Relaxed point defects in GaAlCu2O4 (P2/c)

Each is one defect in a periodic cell, named by the atoms that it adds and removes. Nearby atoms may have rearranged, and its site needn't be the most stable one. Unless it was free, the lattice is the bulk crystal's, which may come from another functional.

N in place of one O atom (Al32Cu64Ga32NO127, charge -1), relaxed in r2SCAN:
256
Lattice="-1.6337 0 -14.4673 7.3549 -11.6419 -4.8154 -7.3549 -11.6419 4.8154" pbc="T T T"
O 4.181 -12.461 -17.616
O 4.165 -9.368 -17.532
Cu 1.689 -16.693 -15.672
Cu 1.714 -13.839 -15.676
Ga 4.748 -12.34 -15.67
Cu 1.682 -10.873 -15.652
Cu 1.696 -8.044 -15.667
O 3.49 -13.857 -15.113
O 3.442 -10.853 -15.149
O 3.47 -8.045 -15.104
O -0.789 -21.011 -13.847
O -0.815 -18.223 -13.756
O -0.803 -15.223 -13.82
O -0.806 -9.411 -13.819
O -0.815 -6.607 -13.751
O -0.804 -3.611 -13.831
O -0.814 -12.417 -13.749
O 5.104 -12.433 -13.692
Al -1.997 -19.659 -13.262
Cu 0.966 -18.227 -13.255
Ga -1.99 -16.716 -13.262
Cu 0.976 -15.242 -13.266
Al -1.991 -13.837 -13.262
Al 3.935 -13.836 -13.261
Cu 0.969 -12.405 -13.254
Ga -1.991 -10.901 -13.262
Ga 3.932 -10.9 -13.264
Cu 0.973 -9.423 -13.259
Al -1.992 -8.023 -13.262
Al 3.93 -8.017 -13.255
Cu 0.968 -6.585 -13.256
Ga -1.99 -5.085 -13.262
Al -1.995 -2.205 -13.266
Ga -1.92 -22.546 -13.185
O -3.172 -18.215 -12.782
O -3.171 -12.417 -12.774
O 2.745 -12.423 -12.754
O -3.172 -6.608 -12.776
O 2.751 -6.592 -12.764
O -3.176 -15.221 -12.706
O 2.747 -15.232 -12.699
O -3.178 -9.413 -12.705
O 2.739 -9.402 -12.683
O -3.178 -3.615 -12.712
O -1.521 -19.648 -11.411
O -1.521 -13.868 -11.409
O 4.4 -13.879 -11.392
O -1.522 -8.055 -11.409
O -1.506 -2.287 -11.422
N -1.472 -22.515 -11.325
O -1.528 -16.671 -11.338
O -1.526 -10.863 -11.34
O 4.39 -10.86 -11.322
O -1.527 -5.061 -11.337
Al -2.666 -21.107 -10.853
Cu 0.254 -19.686 -10.85
Ga -2.71 -18.203 -10.852
Cu -5.667 -16.698 -10.857
Cu 0.256 -16.699 -10.852
Al -2.706 -15.261 -10.851
Ga -2.706 -12.38 -10.851
Cu -5.667 -10.876 -10.853
Al -2.705 -9.443 -10.851
Ga -2.708 -6.561 -10.851
Cu 0.257 -5.054 -10.85
Al -2.703 -3.617 -10.854
Cu 0.264 -2.229 -10.86
Al 3.218 -15.262 -10.847
Cu -5.673 -13.858 -10.849
Cu 0.254 -13.858 -10.845
Ga 3.218 -12.381 -10.846
Cu 0.259 -10.876 -10.849
Al 3.216 -9.44 -10.844
Cu -5.673 -8.038 -10.848
Cu 0.253 -8.037 -10.844
Ga 3.217 -6.56 -10.844
O -3.886 -16.676 -10.363
O 2.041 -16.684 -10.358
O -3.881 -10.863 -10.363
O -3.885 -5.044 -10.363
O 2.043 -5.04 -10.356
O -3.891 -13.87 -10.293
O 2.029 -13.875 -10.283
O 2.038 -10.862 -10.347
O -3.892 -8.054 -10.293
O 2.028 -8.049 -10.28
O -2.246 -21.029 -8.962
O -2.233 -15.225 -8.997
O 3.688 -15.232 -8.991
O -8.148 -12.464 -8.972
O -2.231 -9.41 -8.999
O 3.689 -9.407 -8.988
O -2.232 -3.598 -8.992
O -2.244 -18.228 -8.919
O -2.238 -12.419 -8.93
O 3.68 -12.421 -8.919
O -2.244 -6.603 -8.926
Cu -0.459 -21.07 -8.444
Cu -0.461 -18.23 -8.436
Ga -3.419 -16.722 -8.441
Ga 2.504 -16.723 -8.436
Cu -6.383 -15.247 -8.448
Cu -0.456 -15.245 -8.442
Al -3.418 -13.838 -8.439
Al 2.503 -13.84 -8.434
Cu -6.378 -12.43 -8.448
Cu -0.456 -12.406 -8.436
Cu 5.464 -12.406 -8.428
Ga -3.418 -10.901 -8.44
Ga 2.51 -10.901 -8.43
Cu -6.382 -9.411 -8.441
Cu -0.454 -9.425 -8.441
Al -3.421 -8.021 -8.438
Al 2.503 -8.019 -8.432
Cu -0.461 -6.584 -8.435
Ga -3.419 -5.077 -8.442
Cu -0.455 -3.599 -8.442
Cu -0.461 -0.757 -8.425
O -4.59 -12.419 -7.952
O -4.599 -6.598 -7.953
O 1.326 -18.24 -7.948
O -4.604 -15.23 -7.883
O 1.318 -15.231 -7.877
O 1.327 -12.418 -7.943
O -4.599 -9.412 -7.882
O 1.32 -9.411 -7.874
O 1.324 -6.597 -7.946
O 1.322 -3.588 -7.878
O -2.956 -19.686 -6.575
O -2.943 -13.873 -6.586
O 2.974 -13.875 -6.582
O -2.945 -8.05 -6.585
O 2.973 -8.05 -6.58
O -2.957 -16.681 -6.514
O 2.966 -16.685 -6.513
O -2.944 -10.863 -6.521
O 2.981 -10.862 -6.507
O -2.96 -5.046 -6.515
Cu -1.175 -22.517 -6.034
Cu -1.178 -19.68 -6.026
Ga 1.787 -18.203 -6.025
Cu -1.172 -16.698 -6.031
Al -4.133 -15.26 -6.029
Al 1.79 -15.263 -6.025
Cu -1.17 -13.859 -6.024
Cu 4.751 -13.865 -6.022
Ga -4.13 -12.381 -6.029
Ga 1.798 -12.379 -6.022
Cu -7.081 -10.888 -6.037
Cu -1.163 -10.878 -6.034
Cu 4.769 -10.877 -5.993
Al -4.129 -9.443 -6.028
Al 1.796 -9.444 -6.022
Cu -1.173 -8.038 -6.024
Cu 4.749 -8.035 -6.019
Ga -4.139 -6.564 -6.03
Ga 1.788 -6.561 -6.025
Cu -1.174 -5.054 -6.031
Cu -1.177 -2.216 -6.027
O 0.602 -19.694 -5.468
O 0.611 -16.682 -5.539
O -5.314 -13.874 -5.47
O 0.607 -13.871 -5.466
O -5.282 -10.864 -5.536
O 0.617 -10.864 -5.536
O 6.554 -10.862 -5.503
O -5.319 -8.054 -5.471
O 0.604 -8.054 -5.468
O 0.61 -5.043 -5.541
O 0.603 -2.232 -5.469
O -3.661 -15.233 -4.174
O 2.261 -15.231 -4.174
O -3.657 -9.405 -4.172
O 2.26 -9.408 -4.171
O -3.676 -18.239 -4.104
O 2.25 -18.24 -4.105
O -3.664 -12.423 -4.102
O 2.256 -12.419 -4.101
O -3.674 -6.597 -4.106
O 2.25 -6.599 -4.104
Cu -1.887 -21.067 -3.617
Al 1.071 -19.661 -3.613
Cu -1.891 -18.226 -3.615
Ga -4.85 -16.721 -3.619
Ga 1.075 -16.72 -3.615
Cu 4.041 -15.252 -3.618
Cu -1.882 -15.245 -3.62
Al -4.847 -13.839 -3.62
Al 1.082 -13.838 -3.612
Cu -1.884 -12.409 -3.613
Cu 4.047 -12.426 -3.618
Ga -4.848 -10.901 -3.62
Ga 1.082 -10.901 -3.614
Cu -1.882 -9.423 -3.619
Cu 4.041 -9.408 -3.616
Al -4.851 -8.021 -3.62
Al 1.076 -8.021 -3.614
Cu -1.891 -6.586 -3.615
Cu 4.034 -6.58 -3.611
Ga 1.074 -5.082 -3.618
Cu -1.887 -3.605 -3.623
Al 1.073 -2.198 -3.614
O -0.114 -21.051 -3.058
O -0.105 -18.235 -3.134
O -0.107 -15.226 -3.059
O -6.023 -12.421 -3.132
O -0.1 -12.419 -3.127
O -6.033 -9.409 -3.063
O -0.109 -9.412 -3.059
O -0.105 -6.603 -3.13
O -0.111 -3.596 -3.067
O -0.107 -0.778 -3.13
O 1.546 -19.687 -1.771
O -4.379 -13.874 -1.764
O 1.557 -13.87 -1.759
O 1.547 -8.053 -1.76
O -4.382 -8.05 -1.765
O -4.387 -16.685 -1.696
O 1.539 -16.68 -1.695
O -4.385 -10.863 -1.695
O 1.534 -10.863 -1.692
O 1.538 -5.049 -1.698
Al 0.358 -21.084 -1.196
Ga 0.358 -18.201 -1.206
Cu -2.6 -16.695 -1.211
Al -5.566 -15.263 -1.21
Al 0.365 -15.258 -1.205
Cu -2.604 -13.858 -1.204
Ga -5.567 -12.38 -1.212
Ga 0.364 -12.382 -1.205
Cu -2.601 -10.877 -1.209
Al -5.567 -9.443 -1.212
Al 0.36 -9.443 -1.205
Cu -2.607 -8.038 -1.204
Ga 0.359 -6.564 -1.206
Cu -2.602 -5.06 -1.212
Al 0.359 -3.626 -1.21
Ga 0.352 -0.739 -1.198
O -0.83 -19.679 -0.66
O -0.817 -16.673 -0.723
O -6.745 -10.863 -0.721
O -0.819 -10.864 -0.718
O -0.819 -5.055 -0.725
O -0.829 -2.252 -0.665
O -0.825 -13.869 -0.65
O -0.829 -8.057 -0.649
O -5.095 -15.232 0.64
O -5.096 -9.408 0.64
O -5.104 -12.42 0.709
Cu -3.317 -15.243 1.2
Cu -3.323 -12.406 1.206
Ga -6.282 -10.901 1.204
Cu -3.32 -9.424 1.201
Cu -3.322 -6.587 1.206
O -5.809 -13.881 3.043
O -5.813 -10.862 3.115

N in place of one O atom (Al32Cu64Ga32NO127, atomic moments summing to 1.1 μB), loosely relaxed in r2SCAN:
256
Lattice="-1.6337 0 -14.4673 7.3549 -11.6419 -4.8154 -7.3549 -11.6419 4.8154" pbc="T T T"
O 4.184 -12.454 -17.611
O 4.169 -9.375 -17.529
Cu 1.69 -16.691 -15.674
Cu 1.714 -13.84 -15.675
Ga 4.741 -12.344 -15.669
Cu 1.686 -10.873 -15.657
Cu 1.695 -8.044 -15.666
O 3.45 -10.854 -15.153
O 3.492 -13.855 -15.114
O 3.472 -8.047 -15.104
O -0.786 -21.016 -13.842
O -0.813 -18.227 -13.753
O -0.802 -15.224 -13.818
O -0.805 -9.41 -13.817
O -0.801 -3.608 -13.828
O -0.813 -12.417 -13.747
O 5.11 -12.431 -13.696
O -0.814 -6.605 -13.749
Al -1.997 -19.658 -13.262
Cu 0.966 -18.224 -13.256
Ga -1.99 -16.715 -13.262
Cu 0.975 -15.239 -13.265
Al -1.991 -13.836 -13.262
Al 3.935 -13.836 -13.26
Cu 0.97 -12.404 -13.254
Ga -1.99 -10.901 -13.262
Ga 3.93 -10.899 -13.263
Cu 0.973 -9.423 -13.259
Al -1.992 -8.022 -13.261
Al 3.931 -8.017 -13.254
Cu 0.968 -6.588 -13.256
Ga -1.991 -5.086 -13.262
Al -1.993 -2.205 -13.266
Ga -1.927 -22.545 -13.193
O -3.171 -18.219 -12.779
O -3.172 -12.416 -12.773
O 2.749 -12.422 -12.757
O -3.173 -6.606 -12.774
O 2.751 -6.593 -12.765
O -3.177 -15.223 -12.705
O 2.747 -15.232 -12.701
O -3.18 -9.412 -12.704
O 2.742 -9.403 -12.686
O -3.176 -3.61 -12.71
O -1.517 -19.652 -11.409
O -1.522 -13.868 -11.407
O 4.402 -13.878 -11.394
O -1.523 -8.054 -11.406
O -1.502 -2.282 -11.419
N -1.469 -22.515 -11.326
O -1.527 -16.674 -11.337
O -1.528 -10.863 -11.337
O 4.395 -10.86 -11.325
O -1.526 -5.058 -11.336
Al -2.671 -21.102 -10.852
Ga -2.71 -18.201 -10.851
Cu -5.666 -16.699 -10.858
Cu 0.256 -16.691 -10.851
Al -2.706 -15.261 -10.851
Cu -5.671 -13.861 -10.853
Ga -2.706 -12.38 -10.851
Cu -5.666 -10.876 -10.856
Al -2.706 -9.442 -10.85
Cu -5.672 -8.036 -10.851
Ga -2.708 -6.561 -10.85
Cu 0.258 -5.062 -10.851
Al -2.703 -3.619 -10.853
Cu 0.266 -2.244 -10.861
Cu 0.253 -19.685 -10.85
Al 3.217 -15.262 -10.847
Cu 0.253 -13.855 -10.844
Ga 3.217 -12.381 -10.845
Cu 0.259 -10.876 -10.849
Al 3.216 -9.44 -10.843
Cu 0.252 -8.039 -10.843
Ga 3.216 -6.56 -10.844
O -3.887 -16.678 -10.362
O 2.039 -16.685 -10.359
O -3.885 -10.863 -10.361
O -3.886 -5.042 -10.362
O 2.042 -5.039 -10.357
O -3.893 -13.87 -10.292
O 2.029 -13.875 -10.284
O 2.04 -10.862 -10.35
O -3.895 -8.054 -10.291
O 2.028 -8.05 -10.282
O -2.24 -21.032 -8.964
O -2.234 -15.227 -8.996
O 3.689 -15.233 -8.992
O -8.145 -12.459 -8.967
O -2.234 -9.409 -8.996
O 3.691 -9.407 -8.988
O -2.229 -3.596 -8.992
O -2.241 -18.23 -8.92
O -2.241 -12.418 -8.927
O 3.683 -12.421 -8.92
O -2.246 -6.601 -8.924
Cu -6.376 -12.438 -8.453
Cu -0.46 -21.067 -8.44
Cu -0.462 -18.225 -8.434
Ga -3.42 -16.722 -8.441
Ga 2.503 -16.722 -8.436
Cu -6.382 -15.25 -8.45
Cu -0.456 -15.242 -8.441
Al -3.418 -13.839 -8.439
Al 2.503 -13.841 -8.434
Cu -0.457 -12.405 -8.434
Cu 5.463 -12.408 -8.426
Ga -3.417 -10.901 -8.44
Ga 2.508 -10.901 -8.43
Cu -6.38 -9.408 -8.446
Cu -0.454 -9.426 -8.441
Al -3.421 -8.02 -8.438
Al 2.503 -8.019 -8.432
Cu -0.462 -6.587 -8.434
Ga -3.419 -5.077 -8.442
Cu -0.455 -3.602 -8.442
Cu -0.463 -0.762 -8.42
O -4.604 -6.599 -7.953
O 1.322 -18.242 -7.95
O -4.607 -15.229 -7.882
O 1.317 -15.232 -7.878
O -4.597 -12.419 -7.95
O 1.327 -12.418 -7.944
O -4.606 -9.412 -7.88
O 1.321 -9.411 -7.874
O 1.323 -6.596 -7.947
O 1.319 -3.586 -7.88
O -2.954 -19.686 -6.577
O -2.945 -13.873 -6.585
O 2.976 -13.876 -6.582
O -2.95 -8.051 -6.585
O 2.974 -8.05 -6.58
O -2.957 -16.681 -6.515
O 2.967 -16.688 -6.514
O -2.948 -10.863 -6.518
O 2.982 -10.863 -6.507
O -2.959 -5.046 -6.516
Cu -1.176 -22.515 -6.03
Cu -1.18 -19.676 -6.02
Ga 1.787 -18.203 -6.025
Cu -1.173 -16.695 -6.029
Al -4.133 -15.262 -6.028
Al 1.79 -15.264 -6.025
Cu -1.169 -13.859 -6.024
Cu 4.751 -13.867 -6.021
Ga -4.126 -12.382 -6.027
Ga 1.797 -12.38 -6.023
Cu -7.088 -10.878 -6.038
Cu -1.163 -10.878 -6.033
Cu 4.768 -10.877 -5.995
Al -4.127 -9.443 -6.027
Al 1.795 -9.444 -6.023
Cu -1.173 -8.038 -6.024
Cu 4.749 -8.034 -6.017
Ga -4.138 -6.562 -6.03
Ga 1.787 -6.56 -6.024
Cu -1.174 -5.056 -6.03
Cu -1.179 -2.218 -6.023
O 0.599 -19.695 -5.469
O 0.61 -16.684 -5.54
O -5.318 -13.872 -5.473
O 0.607 -13.872 -5.466
O -5.294 -10.864 -5.538
O 0.618 -10.864 -5.536
O 6.553 -10.863 -5.502
O -5.324 -8.057 -5.473
O 0.604 -8.054 -5.468
O 0.609 -5.041 -5.541
O 0.601 -2.229 -5.47
O -3.662 -15.23 -4.175
O 2.263 -15.233 -4.173
O -3.659 -9.407 -4.173
O 2.263 -9.408 -4.171
O -3.675 -18.238 -4.104
O 2.25 -18.241 -4.105
O -3.666 -12.42 -4.103
O 2.259 -12.42 -4.1
O -3.676 -6.6 -4.108
O 2.251 -6.597 -4.103
Cu -1.889 -21.065 -3.614
Al 1.071 -19.661 -3.613
Cu -1.892 -18.224 -3.613
Ga -4.85 -16.722 -3.618
Ga 1.075 -16.721 -3.615
Cu 4.042 -15.252 -3.619
Cu -1.882 -15.244 -3.619
Al -4.848 -13.839 -3.62
Al 1.083 -13.84 -3.612
Cu -1.882 -12.409 -3.613
Cu 4.05 -12.431 -3.621
Ga -4.842 -10.901 -3.617
Ga 1.083 -10.901 -3.613
Cu -1.881 -9.423 -3.619
Cu 4.042 -9.41 -3.618
Al -4.851 -8.02 -3.62
Al 1.076 -8.02 -3.613
Cu -1.892 -6.586 -3.614
Cu 4.034 -6.58 -3.612
Ga 1.073 -5.082 -3.617
Cu -1.888 -3.606 -3.622
Al 1.072 -2.198 -3.614
O -0.115 -21.053 -3.057
O -0.106 -18.236 -3.132
O -0.107 -15.227 -3.058
O -6.029 -12.417 -3.135
O -0.098 -12.42 -3.127
O -6.039 -9.412 -3.067
O -0.108 -9.411 -3.058
O -0.106 -6.601 -3.129
O -0.112 -3.594 -3.066
O -0.108 -0.776 -3.129
O 1.546 -19.688 -1.768
O -4.381 -13.871 -1.766
O 1.559 -13.871 -1.757
O -4.384 -8.053 -1.767
O 1.548 -8.052 -1.759
O -4.387 -16.683 -1.697
O 1.54 -16.682 -1.694
O -4.387 -10.862 -1.696
O 1.538 -10.863 -1.69
O 1.539 -5.047 -1.697
Al 0.358 -21.084 -1.197
Ga 0.357 -18.2 -1.206
Cu -2.6 -16.694 -1.211
Al -5.566 -15.262 -1.21
Al 0.365 -15.259 -1.205
Cu -2.604 -13.858 -1.205
Ga -5.566 -12.381 -1.21
Ga 0.364 -12.381 -1.204
Cu -2.601 -10.877 -1.208
Al -5.568 -9.442 -1.211
Al 0.361 -9.443 -1.204
Cu -2.608 -8.038 -1.204
Ga 0.359 -6.564 -1.205
Cu -2.602 -5.06 -1.213
Al 0.359 -3.626 -1.21
Ga 0.353 -0.74 -1.199
O -0.829 -19.682 -0.656
O -0.817 -16.676 -0.721
O -6.748 -10.863 -0.724
O -0.819 -10.864 -0.717
O -0.82 -5.051 -0.723
O -0.828 -2.248 -0.661
O -0.825 -13.87 -0.649
O -0.83 -8.055 -0.649
O -5.095 -15.23 0.64
O -5.097 -9.41 0.641
O -5.105 -12.418 0.71
Cu -3.317 -15.243 1.198
Cu -3.323 -12.407 1.206
Ga -6.282 -10.901 1.205
Cu -3.319 -9.422 1.199
Cu -3.323 -6.587 1.204
O -5.808 -13.879 3.045
O -5.812 -10.862 3.118
